Relaxed surfaces of Pb4Sn2NbAsO13 (C2)

Miller indices refer to the conventional cell with roughly a = 10.5 Å, b = 10.4 Å, c = 10.5 Å, beta = 90.3°. A slab's termination, or an adsorbate's site, needn't be the most stable one. Unless it was free, the lattice is the bulk crystal's, which may come from another functional.

A (11-1) slab (4 As, 4 Nb, 52 O, 16 Pb and 8 Sn atoms), relaxed in r2SCAN with the first 33 atoms held:
84
Lattice="7.4073 0 0 0.0441 12.8247 0 0 0 26.798" pbc="T T F"
O 7.089 4.07 11.15
O 1.877 1.064 11.387
O 5.557 7.457 11.456
Sn 5.559 3.188 12.123
Pb 1.885 3.267 12.077
Pb 3.716 0.009 12.237
Pb 7.357 0.067 12.195
Nb 1.87 9.585 12.176
Pb 5.647 9.619 12.186
Pb 7.387 6.309 12.272
Pb 3.686 6.389 12.259
O 4.101 2.289 13.226
O 7.055 2.255 13.152
O 0.357 8.776 13.248
O 1.946 11.25 13.218
O 5.545 4.958 13.341
O 3.237 8.682 13.457
O 0.334 0.171 14.738
O 3.236 0.285 14.758
O 6.918 6.536 14.823
O 4.184 6.655 14.839
O 5.411 9.065 14.808
O 1.878 2.788 14.903
Nb 3.685 2.111 15.197
Sn 7.369 2.131 15.174
Pb 1.918 5.334 15.154
As 5.571 5.337 15.207
As 3.728 8.508 15.235
Sn 7.377 8.492 15.228
Pb 5.644 11.65 15.21
Sn 1.86 11.674 15.21
O 4.215 4.102 15.472
O 6.91 4.12 15.547
O 5.016 0.743 7.865
O 3.917 3.141 8.192
O 2.033 11.168 8.321
O 7.18 2.437 8.427
O 0.357 8.801 8.5
Pb 2.632 1.202 8.639
O 3.344 8.746 8.608
O 0.429 6.182 8.759
Pb 5.593 7.404 8.831
O 5.516 4.999 8.936
O 5.573 10.422 8.874
As 6.128 1.185 8.988
Sn 0.18 10.719 9.002
O 3.33 6.087 9.115
Sn 1.839 7.561 9.089
Sn 7.415 4.284 9.205
Nb 3.692 10.666 9.204
As 3.778 4.407 9.265
O 7.306 12.738 9.286
O 1.961 3.863 9.655
O 3.819 12.397 9.864
O 5.629 1.625 10.59
O 4.107 4.106 10.967
O 3.407 10.092 11.005
O 0.565 10.416 10.962
O 1.812 7.887 11.065
O 1.999 7.867 15.563
O 3.316 10.254 15.578
O 0.28 10.462 15.627
O 5.527 1.49 15.696
O 3.174 1.834 16.973
O 5.541 5.694 16.983
O 4.143 8.331 16.972
O 0.386 2.056 17.198
O 7.121 8.249 17.178
O 2.124 12.104 17.178
O 1.816 5.322 17.388
O 5.489 11.642 17.425
Nb 1.65 0.862 18.16
Pb 5.582 1.037 18.182
Pb 7.247 4.438 18.194
Pb 3.745 10.304 18.227
Pb 3.794 4.485 18.258
Sn 5.576 7.447 18.313
Pb 1.701 7.45 18.415
Pb 7.302 10.516 18.434
O 0.099 0.079 18.992
O 3.999 6.479 19.107
O 7.155 6.469 19.168
O 5.528 9.264 19.193
O 2.672 1.238 19.541

A (101) slab (6 As, 6 Nb, 78 O, 24 Pb and 12 Sn atoms), relaxed in r2SCAN:
126
Lattice="10.4722 0 0 0 14.8856 0 0 0 26.6169" pbc="T T F"
O 0.07 2.807 6.871
O 7.694 0.189 7.059
Pb 1.882 14.683 7.5
Pb 1.517 7.411 7.803
Sn 1.465 3.628 7.92
O 2.89 2.296 7.97
O 2.599 12.74 7.99
O 2.416 5.379 8.079
O 5.511 13.463 8.104
As 6.463 14.855 8.142
O 5.41 1.312 8.214
O 5.327 6.001 8.162
Pb 9.212 1.84 8.437
O 3.253 7.693 9.185
O 0.186 0.06 9.266
O 4.755 11 9.342
Nb 4.201 5.676 9.417
Sn 3.925 12.895 9.412
O 3.23 0.043 9.538
Nb 4.01 1.915 9.539
O 0.006 7.498 9.548
O 0.389 3.608 9.561
O 4.563 3.794 9.613
Pb 8.659 5.881 9.648
O 7.33 14.852 9.634
Pb 9.49 12.994 9.695
O 7.229 7.619 9.832
Pb 9.277 9.479 9.839
O 0.622 11.079 9.796
Sn 3.945 9.369 9.95
O 2.584 2.308 10.857
O 5.262 1.485 10.97
O 2.62 5.261 11.001
O 5.197 6.331 11.008
O 2.603 12.367 11.049
O 2.438 9.696 11.149
O 5.153 13.274 11.065
Pb 1.389 0.264 11.2
O 5.347 8.911 11.273
Pb 6.643 3.441 11.436
Sn 1.25 3.823 11.403
As 1.283 11.149 11.437
Pb 6.585 11.242 11.422
Pb 1.211 7.325 11.527
As 6.609 7.554 11.488
Sn 6.506 14.806 11.498
O 10.316 5.317 11.632
O 7.705 6.105 11.784
O 0.037 12.52 11.817
O 7.973 13.393 11.764
O 7.812 8.865 11.898
O 10.434 9.777 11.85
O 7.79 1.441 12.023
O 0.052 2.28 11.979
Pb 3.946 5.618 13.046
Pb 3.754 13.008 13.065
O 8.354 3.718 13.234
Sn 9.111 5.609 13.234
O 1.924 11.098 13.191
O 5.643 0.018 13.308
O 9.807 0.018 13.308
Nb 9.193 1.871 13.276
O 5.234 3.679 13.261
O 5.954 7.46 13.308
O 9.953 7.46 13.308
Nb 9.193 13.05 13.341
O 1.924 3.823 13.426
Sn 9.111 9.312 13.383
O 5.234 11.242 13.355
O 8.354 11.203 13.383
Pb 3.754 1.913 13.552
Pb 3.946 9.303 13.571
O 0.052 12.641 14.638
O 7.79 13.48 14.594
O 7.812 6.056 14.719
O 0.037 2.401 14.8
O 10.434 5.144 14.767
O 7.705 8.815 14.833
O 7.973 1.528 14.853
O 10.316 9.604 14.985
Sn 6.506 0.115 15.119
As 6.609 7.367 15.129
Pb 1.211 7.596 15.09
Pb 6.585 3.679 15.195
As 1.283 3.772 15.18
Sn 1.25 11.098 15.214
Pb 6.643 11.48 15.181
O 5.347 6.01 15.344
Pb 1.389 14.656 15.417
O 2.438 5.225 15.468
O 5.153 1.646 15.552
O 2.603 2.554 15.568
O 5.197 8.59 15.609
O 2.62 9.66 15.616
O 5.262 13.436 15.647
O 2.584 12.613 15.76
Sn 3.945 5.551 16.666
O 0.622 3.842 16.821
Pb 9.277 5.442 16.778
O 7.229 7.302 16.785
Pb 9.49 1.926 16.922
O 7.33 0.068 16.983
Pb 8.659 9.04 16.969
O 4.563 11.127 17.004
O 0.006 7.422 17.069
O 0.389 11.312 17.056
Nb 4.01 13.006 17.078
O 3.23 14.878 17.079
Sn 3.925 2.026 17.205
Nb 4.201 9.244 17.2
O 4.755 3.921 17.275
O 3.253 7.228 17.432
O 0.186 14.861 17.351
Pb 9.212 13.081 18.179
O 5.41 13.609 18.403
As 6.463 0.066 18.475
O 5.511 1.458 18.513
O 5.327 8.92 18.455
O 2.416 9.542 18.538
O 2.599 2.181 18.627
O 2.89 12.625 18.647
Sn 1.465 11.293 18.697
Pb 1.517 7.51 18.814
Pb 1.882 0.238 19.117
O 7.694 14.732 19.558
O 0.07 12.113 19.745

A (11-1) slab (4 As, 4 Nb, 52 O, 16 Pb and 8 Sn atoms), relaxed in r2SCAN with the first 35 atoms held:
84
Lattice="7.4073 0 0 0.0441 12.8247 0 0 0 27.1445" pbc="T T F"
O 2.019 7.955 11.342
O 0.463 10.344 11.326
O 7.089 4.07 11.381
O 1.877 1.064 11.618
O 5.557 7.457 11.687
Pb 1.885 3.267 12.308
Pb 7.357 0.067 12.426
Sn 5.559 3.188 12.355
Nb 1.87 9.585 12.407
Pb 5.647 9.619 12.417
Pb 3.716 0.009 12.468
Pb 7.387 6.309 12.503
Pb 3.686 6.389 12.49
O 7.055 2.255 13.383
O 1.946 11.25 13.449
O 4.101 2.289 13.457
O 0.357 8.776 13.48
O 5.545 4.958 13.573
O 3.237 8.682 13.688
O 0.334 0.171 14.969
O 3.236 0.285 14.989
O 5.411 9.065 15.039
O 1.878 2.788 15.135
O 6.918 6.536 15.054
O 4.184 6.655 15.07
Nb 3.685 2.111 15.429
Sn 7.369 2.131 15.405
Pb 1.918 5.334 15.386
As 5.571 5.337 15.438
Pb 5.644 11.65 15.441
Sn 1.86 11.674 15.441
As 3.728 8.508 15.466
Sn 7.377 8.492 15.459
O 4.215 4.102 15.703
O 6.91 4.12 15.779
O 4.306 10.85 7.313
O 3.804 3.036 8.34
O 6.621 2.307 8.657
O 3.327 8.642 8.715
O 0.407 8.742 8.783
O 1.948 11.288 8.835
Pb 2.159 1.313 8.95
O 5.54 4.958 8.918
Nb 3.76 10.522 8.903
O 4.392 0.264 9.079
Pb 5.724 7.546 9.168
As 3.944 4.351 9.333
O 3.24 5.91 9.274
O 0.396 6.15 9.339
Sn 7.321 4.177 9.425
Sn 1.871 7.493 9.406
Sn 0.16 10.648 9.399
As 5.841 1.019 9.452
O 7.139 12.69 9.484
O 1.714 3.485 9.727
O 5.619 10.21 9.663
O 4.126 3.999 11.026
O 5.624 1.524 11.074
O 3.235 10.348 11.237
O 5.486 1.488 15.817
O 2.004 7.855 15.818
O 3.313 10.257 15.86
O 0.265 10.446 15.865
O 5.501 5.72 17.202
O 4.167 8.288 17.204
O 0.407 1.896 17.348
O 3.318 2.03 17.332
O 7.284 8.242 17.442
O 1.762 12.208 17.381
O 1.745 5.152 17.593
O 5.586 11.618 17.702
Sn 5.708 7.397 18.346
Pb 7.194 4.044 18.441
Pb 0.235 10.863 18.524
Pb 5.31 0.915 18.573
Pb 3.402 3.926 18.601
Pb 1.564 7.229 18.62
Pb 3.833 10.238 18.556
Nb 1.676 1.005 18.699
O 3.268 0.319 19.424
O 7.09 6.33 19.364
O 1.711 2.807 19.467
O 0.282 0.146 19.578
O 5.219 8.825 19.578

A (011) slab (6 As, 6 Nb, 78 O, 24 Pb and 12 Sn atoms), relaxed in r2SCAN with the first 54 atoms held:
126
Lattice="10.4788 0 0 0.0689 14.8322 0 0 0 25.927" pbc="T T F"
Pb 6.516 1.894 10.678
As 6.611 5.572 10.654
Pb 1.416 5.66 10.709
Pb 1.437 12.951 10.675
O 2.577 0.394 11.028
O 2.715 3.331 10.977
O 5.4 4.251 10.986
O 2.662 10.781 11.01
O 5.343 14.491 10.974
O 5.308 6.952 11.098
O 2.79 7.747 11.052
O 5.408 11.453 11.121
O 4.861 1.906 12.426
O 7.301 5.565 12.364
Pb 9.201 7.345 12.389
O 4.617 9.146 12.372
O 0.516 9.336 12.439
Pb 9.34 11.083 12.447
O 3.348 12.944 12.41
Sn 3.963 0.064 12.486
O 7.943 1.883 12.502
Pb 9.299 3.741 12.53
Sn 4.02 3.765 12.479
O 3.316 5.69 12.488
As 4.006 7.4 12.476
O 7.913 9.26 12.463
Nb 4.025 11.138 12.462
O 7.338 13.06 12.525
Pb 9.248 14.795 12.513
O 0.76 1.974 12.615
O 5.217 7.072 13.798
O 2.762 7.786 13.777
O 2.801 10.739 13.947
O 5.343 11.587 13.887
O 2.615 0.573 13.98
O 2.587 3.298 14.011
O 5.308 4.054 14.004
O 5.278 14.353 14.012
Pb 1.318 5.529 14.313
Sn 6.597 5.58 14.289
Sn 1.415 9.281 14.281
Nb 6.66 13.013 14.332
As 1.372 1.875 14.362
Pb 6.656 1.963 14.417
Pb 6.677 9.254 14.383
Pb 1.346 13.029 14.386
O 0.16 0.554 14.694
O 7.902 7.084 14.718
O 0.103 10.794 14.682
O 7.885 11.53 14.736
O 8.023 14.466 14.685
O 0.069 3.255 14.806
O 8.029 4.05 14.76
O 0.169 7.756 14.829
O 9.314 11.678 7.54
O 9.987 14.405 7.516
O 9.39 5.694 7.914
O 8.601 2.25 8.098
O 8.482 9.178 8.406
Nb 9.165 0.476 8.75
O 2.179 9.065 8.74
O 2.077 1.846 8.758
Sn 9.128 3.968 8.849
Pb 3.837 7.616 8.798
Pb 4.09 11.233 8.784
O 5.63 12.917 8.762
Pb 4.188 14.704 8.841
Pb 4.275 4.073 8.858
Sn 9.083 7.373 8.88
As 9.087 10.801 8.861
O 6.11 5.587 8.979
O 2.795 5.674 8.994
O 2.809 12.987 9.029
O 7.945 14.395 9.837
O 0.147 3.504 9.998
O 10.398 10.61 9.966
O 7.916 11.32 10.028
O 0.067 7.672 10.12
O 10.374 0.691 10.17
Nb 1.511 1.932 10.423
O 7.903 4.255 10.351
O 7.82 6.991 10.35
Sn 1.417 9.234 10.544
Sn 6.63 12.965 10.509
Pb 6.373 9.16 10.701
O 2.055 1.892 16.007
As 9.246 3.691 16.131
O 9.904 5.44 16.059
O 5.687 5.581 16.135
Pb 4.043 7.409 16.129
O 2.692 13.076 16.136
O 8.511 2.024 16.185
O 2.55 5.527 16.217
O 2.257 9.257 16.198
O 10.144 13.049 16.231
O 5.975 13.071 16.225
Sn 9.244 0.108 16.255
Pb 3.854 3.666 16.27
Nb 9.396 7.394 16.263
O 8.429 9.213 16.308
Sn 9.264 11.166 16.266
Pb 3.887 0.088 16.382
Pb 3.915 11.165 16.412
O 7.975 4.211 17.331
O 0.209 7.953 17.401
O 10.387 3.386 17.519
O 7.77 11.667 17.645
O 7.803 14.482 17.62
As 6.829 13.092 17.749
O 10.354 0.515 17.885
Sn 1.332 1.854 17.883
Sn 6.64 5.822 17.874
O 8.318 6.912 17.897
O 10.287 10.637 17.928
Nb 1.421 9.578 18.001
O 5.739 7.625 18.053
O 2.559 0.302 18.245
Pb 1.178 5.264 18.189
O 2.577 11.118 18.168
Pb 1.299 13.219 18.329
O 2.445 3.409 18.379
Pb 7.441 8.995 18.54
Pb 7.379 2.732 18.825
O 5.699 13.106 18.912
O 6.088 4.444 19.14
O 1.878 8.636 19.388

A (111) slab (4 As, 4 Nb, 52 O, 16 Pb and 8 Sn atoms), relaxed in r2SCAN with the first 33 atoms held:
84
Lattice="7.4073 0 0 0.0534 12.8809 0 0 0 27.0491" pbc="T T F"
Sn 5.608 3.274 11.634
As 3.782 6.416 11.649
Sn 7.43 6.418 11.632
Nb 1.924 9.659 11.637
Sn 0.01 0.045 11.662
Nb 3.734 0.016 11.651
Pb 1.934 3.344 11.693
Pb 5.7 9.662 11.673
O 5.465 7.006 12.03
O 0.516 10.933 11.989
O 3.344 10.995 12.043
O 7.138 4.487 12.138
O 4.154 4.656 12.052
O 1.927 0.521 12.19
O 3.361 6.614 13.43
O 4.264 0.427 13.619
O 0.329 6.656 13.636
O 2 9.237 13.555
O 6.959 0.361 13.661
O 5.594 2.721 13.71
Pb 0.028 4.182 14.623
Sn 1.914 7.503 14.623
Pb 5.697 7.495 14.6
Pb 1.967 1.139 14.673
As 5.62 1.09 14.694
Pb 3.734 4.221 14.695
Pb 3.813 10.693 14.717
Pb 0.047 10.752 14.758
O 5.606 5.335 15.431
O 1.975 11.847 15.426
O 6.967 1.855 15.693
O 0.432 8.392 15.71
O 5.642 12.425 15.66
O 3.437 11.432 7.401
O 5.096 6.013 7.566
O 7.343 4.368 7.682
O 0.283 10.831 7.66
Pb 5.52 11.716 8.409
As 6.107 5.146 8.54
Pb 0.258 8.786 8.504
Sn 1.91 11.642 8.578
Pb 0.038 2.069 8.695
Pb 2.031 5.379 8.742
Pb 3.833 1.989 8.801
Pb 3.917 8.16 8.787
O 1.995 3.149 9.362
O 5.643 9.55 9.351
O 5.502 3.785 9.479
O 7.088 6.114 9.589
O 2.045 9.948 9.648
O 0.598 12.777 9.623
O 3.29 12.805 9.771
O 4.141 6.198 9.932
O 7.062 1.988 10.975
O 4.174 1.956 11.053
O 1.954 5.773 11.12
O 0.418 8.379 11.139
O 3.289 8.204 11.207
O 5.601 12.275 11.18
O 4.226 1.8 15.729
O 2.017 5.748 15.704
O 3.37 8.519 15.712
O 3.343 3.808 17.11
O 4.107 10.708 17.146
O 5.619 7.902 17.214
O 2.027 1.593 17.322
O 0.295 4.047 17.264
O 7.051 10.583 17.338
As 3.828 2.125 17.451
Sn 7.35 2.145 17.645
Sn 0.078 8.547 17.637
Sn 5.596 11.989 17.626
Nb 1.914 5.345 17.899
Pb 5.668 5.462 17.895
Nb 3.756 8.616 17.864
Pb 1.97 11.76 17.973
O 4.068 0.468 18.128
O 5.379 2.709 18.085
O 3.297 6.718 18.126
O 0.451 6.633 18.205
O 1.872 9.219 18.225
O 7.082 0.28 18.283
O 4.565 9.223 19.287
O 2.005 4.439 19.368
